Relaxed surfaces of ZrTaO4 (P21/c)

Miller indices refer to the conventional cell with roughly a = 5.8 Å, b = 4.9 Å, c = 5.8 Å, beta = 114.5°. A slab's termination, or an adsorbate's site, needn't be the most stable one. Unless it was free, the lattice is the bulk crystal's, which may come from another functional.

A (11-1) slab (24 O, 6 Ta and 6 Zr atoms), relaxed in RPBE:
36
Lattice="6.3271 0 0 3.1727 6.9691 0 0 0 24.8126" pbc="T T F"
O 6.258 3.419 7.605
O 3.259 3.607 7.632
O 7.813 5.631 8.528
O 1.697 1.29 8.683
O 4.654 1.462 8.685
Zr 1.609 3.416 8.759
Ta 4.786 3.586 8.761
O 4.859 5.628 8.77
Zr 6.223 0.011 9.046
Ta 3.275 0.014 9.106
O 3.23 3.524 10.333
O 6.276 3.497 10.272
O 0.134 0.035 11.002
O 6.185 6.888 10.975
O 1.706 2.039 12.348
O 4.652 2.086 12.425
Ta 3.164 3.48 12.406
Zr 6.327 3.48 12.406
O 8.002 4.875 12.388
Ta 4.75 6.965 12.406
Zr 7.913 6.965 12.406
O 4.621 4.922 12.465
O 0.142 0.073 13.838
O 6.193 6.926 13.811
O 3.097 3.437 14.479
O 6.378 3.464 14.54
Ta 9.379 6.947 15.707
Zr 6.431 6.95 15.767
O 1.468 1.333 16.043
Ta 1.541 3.375 16.052
Zr 4.718 3.545 16.054
O 8 5.499 16.128
O 4.63 5.671 16.13
O 4.841 1.33 16.284
O 3.068 3.353 17.181
O 6.396 3.542 17.208

A (11-1) slab with C added as an adsorbate (1 C, 24 O, 6 Ta and 6 Zr atoms), relaxed in RPBE with the first 22 atoms held:
37
Lattice="6.3271 0 0 -3.1543 6.9691 0 0 0 24.8126" pbc="T T F"
O -0.069 3.419 6.355
O 3.259 3.607 6.382
O 1.486 5.631 7.278
O 1.697 1.29 7.433
O 4.654 1.462 7.435
Zr 1.609 3.416 7.509
Ta -1.541 3.586 7.511
O -1.468 5.628 7.52
Zr 6.223 0.011 7.796
Ta 3.275 0.014 7.856
O -0.051 3.497 9.022
O 3.23 3.524 9.083
O -0.142 6.888 9.725
O 0.134 0.035 9.752
O 1.706 2.039 11.098
O 1.675 4.875 11.138
O 4.652 2.086 11.175
Zr 0 3.48 11.156
Ta 3.164 3.48 11.156
O -1.706 4.922 11.215
Ta -1.577 6.965 11.156
Zr 1.586 6.965 11.156
O 3.137 0.033 12.549
O 0.015 0.051 12.568
O 0.052 3.419 13.246
O 3.094 3.402 13.176
O -1.579 5.531 14.02
O 1.478 1.335 14.551
O 1.654 5.512 14.641
Zr -0.025 6.915 14.625
Ta 3.165 6.861 14.555
Ta 1.57 3.359 14.665
Zr -1.568 3.562 14.877
O 4.863 1.162 15.008
C -1.69 5.767 15.583
O 3.034 3.228 15.858
O 0.155 3.415 15.907

A (11-1) slab (24 O, 6 Ta and 6 Zr atoms), relaxed in RPBE with the first 22 atoms held:
36
Lattice="6.3271 0 0 -3.1543 6.9691 0 0 0 24.8126" pbc="T T F"
O -0.069 3.419 6.355
O 3.259 3.607 6.382
O 1.486 5.631 7.278
O 1.697 1.29 7.433
O 4.654 1.462 7.435
Zr 1.609 3.416 7.509
Ta -1.541 3.586 7.511
O -1.468 5.628 7.52
Zr 6.223 0.011 7.796
Ta 3.275 0.014 7.856
O -0.051 3.497 9.022
O 3.23 3.524 9.083
O -0.142 6.888 9.725
O 0.134 0.035 9.752
O 1.706 2.039 11.098
O 1.675 4.875 11.138
O 4.652 2.086 11.175
Zr 0 3.48 11.156
Ta 3.164 3.48 11.156
O -1.706 4.922 11.215
Ta -1.577 6.965 11.156
Zr 1.586 6.965 11.156
O 0.143 0.078 12.585
O -0.134 6.921 12.558
O 3.101 3.441 13.229
O 0.055 3.468 13.289
Zr 0.115 6.954 14.514
Ta 3.057 6.951 14.456
O 1.477 1.336 14.79
Ta 1.553 3.375 14.801
Zr -1.598 3.553 14.804
O 1.681 5.503 14.878
O -1.69 5.676 14.881
O 4.849 1.336 15.034
O 3.078 3.358 15.931
O 0.079 3.545 15.956

A (11-1) slab with H added as an adsorbate (1 H, 24 O, 6 Ta and 6 Zr atoms), relaxed in RPBE with the first 22 atoms held:
37
Lattice="6.3271 0 0 -3.1543 6.9691 0 0 0 24.8126" pbc="T T F"
O -0.069 3.419 6.355
O 3.259 3.607 6.382
O 1.486 5.631 7.278
O 1.697 1.29 7.433
O 4.654 1.462 7.435
Zr 1.609 3.416 7.509
Ta -1.541 3.586 7.511
O -1.468 5.628 7.52
Zr 6.223 0.011 7.796
Ta 3.275 0.014 7.856
O -0.051 3.497 9.022
O 3.23 3.524 9.083
O -0.142 6.888 9.725
O 0.134 0.035 9.752
O 1.706 2.039 11.098
O 1.675 4.875 11.138
O 4.652 2.086 11.175
Zr 0 3.48 11.156
Ta 3.164 3.48 11.156
O -1.706 4.922 11.215
Ta -1.577 6.965 11.156
Zr 1.586 6.965 11.156
O 0.101 0.069 12.577
O -0.065 6.926 12.582
O 3.081 3.444 13.198
O 0.046 3.49 13.257
Zr -0.06 6.96 14.54
O 1.491 1.374 14.694
Ta 1.54 3.431 14.748
Zr 4.717 3.486 14.735
O -1.678 5.628 14.735
O 1.619 5.564 14.73
Ta 3.084 6.936 14.69
O 4.755 1.302 14.768
O 3.063 3.402 15.876
O 0.049 3.528 15.898
H 0.096 0.054 16.485

A (11-1) slab with N added as an adsorbate (1 N, 24 O, 6 Ta and 6 Zr atoms), relaxed in RPBE with the first 22 atoms held:
37
Lattice="6.3271 0 0 -3.1543 6.9691 0 0 0 24.8126" pbc="T T F"
O -0.069 3.419 6.355
O 3.259 3.607 6.382
O 1.486 5.631 7.278
O 1.697 1.29 7.433
O 4.654 1.462 7.435
Zr 1.609 3.416 7.509
Ta -1.541 3.586 7.511
O -1.468 5.628 7.52
Zr 6.223 0.011 7.796
Ta 3.275 0.014 7.856
O -0.051 3.497 9.022
O 3.23 3.524 9.083
O -0.142 6.888 9.725
O 0.134 0.035 9.752
O 1.706 2.039 11.098
O 1.675 4.875 11.138
O 4.652 2.086 11.175
Zr 0 3.48 11.156
Ta 3.164 3.48 11.156
O -1.706 4.922 11.215
Ta -1.577 6.965 11.156
Zr 1.586 6.965 11.156
O -0.085 6.95 12.546
O 0.063 0.033 12.572
O 3.096 3.447 13.173
O 0.09 3.499 13.237
O 1.648 5.44 14.41
Ta 6.219 0.082 14.548
Zr 3.291 0.094 14.593
O 4.869 1.594 14.68
Zr -1.606 3.683 14.708
O 1.486 1.366 14.845
Ta 1.537 3.34 14.764
O -1.642 5.808 14.825
N 1.7 6.177 15.753
O 3.071 3.478 15.859
O 0.077 3.627 15.888

A (11-1) slab with N added as an adsorbate (1 N, 24 O, 6 Ta and 6 Zr atoms), relaxed in RPBE with the first 22 atoms held:
37
Lattice="6.3271 0 0 -3.1543 6.9691 0 0 0 24.8126" pbc="T T F"
O -0.069 3.419 6.355
O 3.259 3.607 6.382
O 1.486 5.631 7.278
O 1.697 1.29 7.433
O 4.654 1.462 7.435
Zr 1.609 3.416 7.509
Ta -1.541 3.586 7.511
O -1.468 5.628 7.52
Zr 6.223 0.011 7.796
Ta 3.275 0.014 7.856
O -0.051 3.497 9.022
O 3.23 3.524 9.083
O -0.142 6.888 9.725
O 0.134 0.035 9.752
O 1.706 2.039 11.098
O 1.675 4.875 11.138
O 4.652 2.086 11.175
Zr 0 3.48 11.156
Ta 3.164 3.48 11.156
O -1.706 4.922 11.215
Ta -1.577 6.965 11.156
Zr 1.586 6.965 11.156
O 0.071 0.087 12.357
O -0.055 6.916 12.488
O 3.101 3.45 13.148
O 0.059 3.489 13.226
Zr -0.016 6.949 14.534
O 1.548 5.56 14.712
O 4.692 1.319 14.757
O 1.585 1.392 14.752
Ta 1.542 3.462 14.76
Zr 4.729 3.474 14.763
O -1.567 5.626 14.804
Ta 3.144 6.957 15.217
O 0.066 3.461 15.896
O 3.064 3.494 15.86
N 3.109 6.968 16.933
